Relaxed structures from a DFT study of an O vacancy holding one H in amorphous In-Ga oxide (In:Ga = 1:5)

They can include metastable forms and reference structures, such as a clean host or a free molecule. Learned potentials proposed many of the starting structures, and made any amorphous part.

A periodic cell (Ga60HIn12O107, charge +1), relaxed in HSE06:
180
Lattice="12.9808 0 0 0 12.9808 0 0 0 12.9808" pbc="T T T"
Ga 1.095 10.493 0.041
O 12.848 11.874 0.131
O 6.182 9.636 0.16
O 4.67 4.903 0.457
O 10.611 8.289 0.521
O 8.519 0.683 0.603
Ga 0.575 7.388 0.668
O 2.077 3.779 0.765
O 2.422 7.124 0.827
O 0.509 1.705 0.949
O 4.305 1.953 0.907
O 9.141 10.808 0.923
O 7.873 3.735 0.996
O 12.298 4.177 1.038
Ga 6 6.121 0.978
Ga 12.723 0.135 1.458
Ga 3.792 3.615 1.496
Ga 7.7 1.981 1.612
In 10.667 6.473 1.719
Ga 9.457 12.462 1.747
Ga 4.978 0.278 1.772
In 10.788 2.77 1.764
O 5.174 7.555 1.765
Ga 10.085 9.487 1.816
O 1.334 10.264 1.815
O 10.958 0.577 1.866
O 7.571 6.176 1.89
Ga 5.697 9.57 1.939
Ga 0.681 3.395 2.127
O 12.676 6.95 2.164
Ga 3.414 7.753 2.3
O 3.888 9.574 2.347
O 5.774 11.545 2.26
O 3.277 12.664 2.481
O 6.391 1.237 2.613
O 10.161 4.723 2.66
O 11 10.694 2.839
Ga 2.761 10.915 2.809
Ga 8.129 4.532 2.85
O 8.921 2.493 2.992
O 9.719 7.995 2.984
O 0.435 12.694 3.101
O 3.776 4.344 3.176
O 6.945 9.463 3.335
O 1.897 2.522 3.354
O 12.134 2.711 3.387
O 6.41 3.866 3.436
O 8.567 12.092 3.362
In 7.568 7.435 3.646
In 12.934 10.487 3.575
Ga 2.715 0.967 3.714
O 0.738 4.9 3.65
Ga 6.896 11.402 3.69
O 2.449 7.432 3.794
Ga 0.673 6.913 3.909
Ga 6.066 2.244 4.316
O 12.588 8.484 4.259
O 4.513 1.2 4.386
In 11.551 4.507 4.406
O 8.269 5.58 4.364
O 1.885 10.459 4.363
In 12.337 0.852 4.455
Ga 2.317 4.139 4.465
Ga 5.099 4.904 4.466
O 5.716 6.668 4.546
Ga 10.837 8.069 4.584
Ga 9.209 2.015 4.756
In 9.999 11.523 4.812
O 10.35 0.646 4.92
O 10.867 6.355 5.226
O 9.959 9.448 5.332
O 12.085 11.611 5.256
O 6.189 12.076 5.303
O 2.55 12.968 5.286
O 7.533 1.825 5.517
O 3.481 5.27 5.492
O 9.942 3.533 5.557
Ga 4.438 12.708 5.647
O 5.351 3.411 5.766
O 0.892 6.485 5.8
O 7.961 7.705 5.892
O 2.229 2.962 6.029
In 2.884 7.149 6.086
In 8.977 5.733 6.24
Ga 2.19 10.457 6.152
O 0.153 1.242 6.286
O 12.392 4.061 6.339
Ga 6.169 7.215 6.27
O 3.94 10.923 6.294
Ga 8.511 9.411 6.514
O 8.695 11.34 6.459
Ga 3.912 2.779 6.72
Ga 1.698 0.416 6.848
O 4.65 8.079 6.796
O 1.68 8.822 6.839
O 6.705 9.754 7.019
Ga 12.417 11.482 7.035
Ga 6.962 11.675 7.026
O 4.351 0.941 7.163
Ga 0.129 5.566 7.153
O 6.812 5.719 7.168
Ga 0.67 2.82 7.307
Ga 10.714 3.38 7.301
O 1.249 11.645 7.26
Ga 7.694 1.872 7.364
Ga 4.873 9.832 7.542
O 9.514 1.909 7.698
O 11.972 9.813 7.7
O 10.059 5.028 7.895
Ga 0.16 8.441 7.854
O 7.165 0.295 8.095
Ga 5.869 4.539 8.145
O 12.191 6.82 8.123
O 4.124 3.877 8.235
O 9.215 9.163 8.21
O 11.35 12.362 8.203
O 1.822 1.555 8.321
O 1.157 4.431 8.282
O 5.526 11.46 8.345
O 12.053 2.621 8.381
O 2.795 6.599 8.354
O 6.951 3.076 8.562
Ga 4.69 0.05 8.765
Ga 10.236 0.666 8.873
Ga 2.774 4.897 9.015
O 3.547 9.553 8.953
In 10.451 10.599 9.012
Ga 10.793 6.102 9.371
Ga 2.697 8.018 9.46
O 3.067 12.446 9.484
O 0.897 8.514 9.594
Ga 8.325 8.47 9.591
O 9.153 12.243 9.619
O 8.961 6.704 9.735
O 5.874 5.192 9.888
Ga 1.841 0.736 10.011
O 6.66 7.962 10.047
Ga 7.316 12.956 9.996
Ga 11.963 2.896 10.18
O 5.485 0.677 10.28
Ga 3.151 10.8 10.299
O 10.606 1.687 10.357
Ga 7.068 3.002 10.452
O 11.398 4.698 10.469
O 0.162 0.551 10.596
Ga 7.331 6.162 10.587
O 11.296 7.524 10.695
O 11.812 10.53 10.654
O 8.008 1.491 10.885
O 3.136 4.929 10.927
Ga 12.598 8.829 10.888
O 9.286 9.325 10.926
O 8.04 4.452 11.153
O 3.334 7.631 11.177
O 4.618 10.357 11.263
O 7.234 11.631 11.292
O 0.258 3.296 11.447
O 1.756 10.906 11.415
Ga 12.229 12.21 11.395
O 2.737 1.602 11.455
O 5.515 3.009 11.474
Ga 4.94 4.773 11.525
In 5.304 8.412 11.581
Ga 9.581 1.269 11.919
Ga 9.873 7.648 11.912
In 9.118 11.11 11.862
Ga 4.594 1.417 11.959
O 10.498 12.625 12.042
Ga 2.462 6.233 12.113
O 6.052 6.434 12.095
Ga 12.244 4.785 12.223
O 0.589 6.152 12.221
H 8.378 7.189 12.197
Ga 5.782 11.276 12.32
Ga 1.475 2.453 12.546
Ga 9.074 4.311 12.644
O 0.282 8.87 12.608
O 10.166 2.821 12.744
O 10.367 5.658 12.762
O 5.071 12.825 12.916

A periodic cell (Ga60HIn12O107, charge +1), relaxed in r2SCAN:
180
Lattice="12.9808 0 0 0 12.9808 0 0 0 12.9808" pbc="T T T"
Ga 1.074 10.447 0.084
O 6.86 10.614 0.207
O 12.718 11.753 0.193
O 5.963 8.171 0.49
O 7.587 3.611 0.611
H 6.751 4.132 0.553
O 8.447 0.657 0.653
O 1.908 3.704 0.664
Ga 0.641 7.362 0.705
O 10.722 8.303 0.66
O 4.256 2.011 0.769
O 0.367 1.673 0.877
O 12.206 4.247 0.926
Ga 6.276 6.362 0.922
O 2.48 7.205 0.851
O 9.439 10.846 1.091
Ga 3.685 3.691 1.239
Ga 12.633 0.103 1.428
Ga 7.59 1.972 1.583
Ga 6 9.775 1.619
Ga 4.927 0.321 1.695
In 10.736 2.828 1.667
In 10.59 6.504 1.777
O 1.495 10.28 1.819
Ga 9.418 12.522 1.824
O 10.916 0.626 1.864
Ga 10.287 9.516 1.975
Ga 0.64 3.398 2.094
O 7.838 6.231 2.071
O 12.704 6.925 2.206
O 4.187 9.404 2.171
Ga 3.569 7.632 2.3
O 5.019 6.509 2.366
O 5.633 11.627 2.409
O 3.271 12.62 2.36
O 6.228 1.373 2.613
O 10.19 4.741 2.711
Ga 3.077 10.756 2.708
O 8.807 2.647 2.886
O 3.76 4.175 2.982
O 11.19 10.711 3.012
Ga 8.232 4.661 3.134
O 9.853 8.067 3.15
O 0.509 12.794 3.067
O 7.076 9.543 3.197
O 1.811 2.413 3.297
O 12.099 2.72 3.287
O 8.579 12.138 3.441
Ga 2.215 0.671 3.451
O 6.443 4.053 3.566
O 0.827 4.828 3.562
In 0.167 10.477 3.633
Ga 6.9 11.411 3.703
O 2.552 7.446 3.824
In 7.659 7.574 3.786
Ga 5.043 5.367 3.889
Ga 0.781 6.89 3.891
Ga 6.121 2.377 4.306
O 12.758 8.501 4.342
O 2.136 10.435 4.287
Ga 2.427 3.975 4.375
In 11.657 4.532 4.357
In 12.353 0.927 4.477
O 8.382 5.725 4.589
Ga 9.242 2.047 4.669
Ga 11.004 8.131 4.699
O 4.561 1.618 4.847
O 5.912 6.837 4.795
O 10.378 0.677 4.862
In 10.093 11.521 4.861
O 2.615 12.953 5.105
O 12.221 11.694 5.248
O 7.585 1.768 5.323
O 3.733 5.175 5.269
O 11.082 6.386 5.301
O 6.188 12.169 5.261
O 9.974 3.582 5.424
O 10.086 9.462 5.525
Ga 4.443 12.754 5.55
O 1.033 6.329 5.729
O 2.284 2.986 6.031
In 3.018 7.038 6.058
Ga 2.313 10.409 6.111
O 8.142 7.71 6.246
O 0.306 1.188 6.254
O 12.381 3.992 6.286
O 4.044 10.897 6.282
In 9.233 5.887 6.38
Ga 4.047 2.634 6.537
O 5.848 3.226 6.471
Ga 6.33 7.215 6.541
O 8.753 11.407 6.509
Ga 8.595 9.484 6.685
Ga 1.963 0.455 6.828
O 1.757 8.781 6.775
O 6.725 9.797 6.812
O 4.724 7.987 7.002
Ga 12.598 11.618 7.031
Ga 6.962 11.734 6.957
Ga 0.085 5.567 7.064
O 3.991 0.718 7.218
Ga 7.44 2.069 7.191
Ga 10.669 3.373 7.19
O 1.437 11.668 7.198
Ga 0.643 2.753 7.3
O 9.366 2.029 7.546
Ga 4.937 9.797 7.546
O 6.933 5.804 7.707
O 12.09 9.945 7.718
Ga 0.238 8.515 7.829
O 6.942 0.431 7.914
Ga 5.736 4.336 8.042
O 10.214 5.019 7.965
O 12.228 6.891 8.052
O 11.516 12.552 8.15
O 3.973 3.719 8.17
O 2.716 6.486 8.218
O 11.912 2.501 8.332
O 0.947 4.376 8.268
O 1.686 1.501 8.398
O 5.603 11.376 8.378
O 9.14 9.403 8.485
Ga 10.312 0.891 8.689
O 7.014 3.119 8.699
Ga 4.615 12.868 8.782
Ga 2.627 4.759 8.877
In 10.505 10.866 8.93
O 3.659 9.438 9.041
O 9.181 12.495 9.27
Ga 10.933 6.191 9.391
Ga 2.785 7.854 9.401
O 1.008 8.495 9.552
O 3.01 12.289 9.572
Ga 7.402 0.002 9.737
Ga 7.329 5.963 9.688
O 9.087 6.748 9.697
O 5.595 5.246 9.825
Ga 8.374 8.489 9.819
Ga 1.728 0.587 10.004
O 6.69 7.796 10.03
Ga 11.88 2.959 10.123
O 5.435 0.526 10.277
O 10.53 1.761 10.35
Ga 3.123 10.634 10.374
Ga 7.066 2.922 10.494
O 11.428 4.772 10.574
O 11.723 10.49 10.642
O 2.842 4.744 10.711
O 11.438 7.598 10.68
O 0.109 0.442 10.775
O 7.261 11.473 10.787
O 7.976 4.507 10.865
Ga 12.774 8.936 10.861
O 7.9 1.379 10.953
O 3.438 7.413 11.102
Ga 4.622 4.532 11.194
O 0.282 3.195 11.319
O 2.678 1.473 11.415
O 5.463 2.932 11.411
O 9.009 9.022 11.446
O 1.62 10.666 11.366
In 5.302 8.307 11.528
O 4.56 10.269 11.489
Ga 12.034 12.139 11.466
Ga 9.512 1.24 11.873
Ga 4.525 1.369 11.867
O 10.255 12.515 11.946
Ga 10.155 7.687 12.003
Ga 5.833 11.499 11.959
Ga 12.559 4.723 12.144
O 0.738 6.141 12.241
Ga 2.646 6.069 12.228
In 8.735 10.961 12.172
Ga 8.96 4.445 12.383
Ga 1.407 2.292 12.473
O 9.942 2.897 12.711
O 0.226 8.838 12.665
O 9.881 5.976 12.761
O 4.15 5.066 12.928
O 5.067 12.868 12.854

A periodic cell (Ga60HIn12O107, charge +1), relaxed in HSE06:
180
Lattice="12.9808 0 0 0 12.9808 0 0 0 12.9808" pbc="T T T"
Ga 1.058 10.435 0.089
O 6.871 10.625 0.222
O 12.712 11.747 0.194
H 6.757 4.146 0.549
O 5.953 8.193 0.508
O 7.577 3.61 0.612
O 8.442 0.669 0.665
O 1.895 3.667 0.673
Ga 0.635 7.348 0.709
O 10.707 8.299 0.671
O 4.253 1.999 0.765
O 2.474 7.22 0.843
O 0.38 1.639 0.879
O 12.212 4.203 0.917
Ga 6.295 6.36 0.883
O 9.46 10.861 1.081
Ga 3.668 3.671 1.239
Ga 12.622 0.091 1.435
Ga 7.59 1.986 1.59
Ga 5.992 9.782 1.625
Ga 4.925 0.319 1.691
In 10.732 2.828 1.667
O 10.909 0.629 1.85
In 10.553 6.517 1.792
O 1.475 10.3 1.825
Ga 9.408 12.53 1.824
Ga 10.286 9.526 1.972
Ga 0.635 3.372 2.097
O 7.855 6.239 2.087
O 12.688 6.902 2.199
O 4.175 9.415 2.179
Ga 3.574 7.633 2.29
O 5.023 6.512 2.356
O 5.643 11.635 2.406
O 3.277 12.615 2.378
O 6.222 1.388 2.606
O 10.203 4.746 2.712
Ga 3.056 10.754 2.711
O 8.81 2.661 2.889
O 3.77 4.155 2.978
O 11.19 10.703 3.021
O 9.842 8.085 3.148
O 0.493 12.801 3.079
Ga 8.239 4.674 3.151
O 7.059 9.537 3.205
O 1.811 2.405 3.298
O 12.092 2.711 3.284
O 8.58 12.107 3.434
Ga 2.204 0.664 3.452
O 6.455 4.06 3.586
O 0.823 4.819 3.566
In 0.158 10.481 3.642
Ga 6.895 11.405 3.705
O 2.542 7.455 3.805
In 7.641 7.57 3.769
Ga 5.043 5.372 3.871
Ga 0.778 6.892 3.881
Ga 6.129 2.379 4.308
In 11.67 4.526 4.35
O 12.75 8.504 4.31
O 2.117 10.456 4.292
Ga 2.434 3.976 4.365
In 12.337 0.925 4.48
O 8.402 5.745 4.597
Ga 9.248 2.053 4.669
Ga 11.003 8.143 4.683
O 10.367 0.668 4.829
O 5.934 6.828 4.792
O 4.583 1.614 4.867
In 10.084 11.513 4.86
O 2.624 12.968 5.107
O 3.723 5.205 5.238
O 7.594 1.782 5.325
O 11.095 6.394 5.27
O 12.202 11.691 5.254
O 6.181 12.155 5.263
O 9.999 3.573 5.415
O 10.084 9.455 5.53
Ga 4.444 12.76 5.561
O 1.031 6.35 5.723
O 2.304 2.993 6.023
In 3.011 7.046 6.048
Ga 2.307 10.416 6.113
O 0.312 1.213 6.23
O 12.385 4.011 6.283
O 8.145 7.704 6.29
O 4.034 10.901 6.282
In 9.276 5.925 6.363
Ga 4.057 2.626 6.543
O 5.855 3.216 6.487
Ga 6.33 7.204 6.54
O 8.745 11.396 6.493
Ga 8.596 9.481 6.699
Ga 1.953 0.461 6.816
O 1.744 8.792 6.771
O 6.729 9.796 6.828
O 4.721 7.996 6.965
Ga 12.586 11.61 7.033
Ga 6.962 11.729 6.956
Ga 0.098 5.576 7.057
O 3.988 0.717 7.227
Ga 7.441 2.066 7.195
Ga 10.672 3.385 7.187
O 1.421 11.68 7.18
Ga 0.65 2.765 7.29
O 9.374 2.038 7.545
Ga 4.933 9.799 7.534
O 6.897 5.814 7.73
O 12.089 9.946 7.732
Ga 0.239 8.519 7.838
O 6.961 0.423 7.913
O 10.218 5.037 7.944
Ga 5.743 4.33 8.052
O 12.235 6.891 8.051
O 11.501 12.551 8.138
O 3.979 3.735 8.157
O 0.971 4.387 8.245
O 2.726 6.503 8.211
O 11.92 2.526 8.325
O 1.675 1.492 8.387
O 5.597 11.382 8.364
O 9.135 9.423 8.503
Ga 10.302 0.891 8.688
O 7.017 3.112 8.703
Ga 4.609 12.861 8.786
Ga 2.642 4.776 8.866
In 10.508 10.872 8.941
O 3.653 9.441 9.034
O 9.183 12.493 9.27
Ga 10.937 6.191 9.393
Ga 2.788 7.86 9.402
O 1.005 8.486 9.559
O 3.012 12.282 9.584
Ga 7.403 0.007 9.74
Ga 7.324 5.962 9.702
O 9.09 6.745 9.692
O 5.608 5.222 9.848
Ga 8.386 8.481 9.825
Ga 1.73 0.584 9.997
Ga 11.88 2.966 10.113
O 6.707 7.79 10.068
O 5.436 0.529 10.268
O 10.543 1.758 10.345
Ga 3.14 10.627 10.384
Ga 7.059 2.93 10.498
O 11.451 4.775 10.569
O 11.734 10.492 10.637
O 2.852 4.767 10.693
O 11.435 7.597 10.687
O 0.123 0.41 10.774
O 7.27 11.494 10.808
O 7.907 1.391 10.943
O 7.992 4.5 10.859
Ga 12.773 8.932 10.866
O 3.448 7.419 11.1
Ga 4.62 4.53 11.212
O 0.276 3.173 11.32
O 2.675 1.47 11.41
O 5.455 2.925 11.41
O 9.025 9.026 11.446
O 1.651 10.626 11.39
O 4.596 10.253 11.466
Ga 12.025 12.137 11.473
In 5.311 8.288 11.551
Ga 9.512 1.248 11.866
Ga 4.521 1.361 11.864
O 10.245 12.518 11.937
Ga 10.158 7.684 12.012
Ga 5.841 11.492 11.972
Ga 12.573 4.7 12.149
Ga 2.646 6.078 12.221
In 8.733 10.956 12.178
O 0.742 6.121 12.258
Ga 8.94 4.452 12.398
Ga 1.399 2.268 12.474
O 9.925 2.899 12.72
O 0.213 8.825 12.671
O 9.874 5.977 12.771
O 5.052 12.857 12.849
O 4.095 5.039 12.927
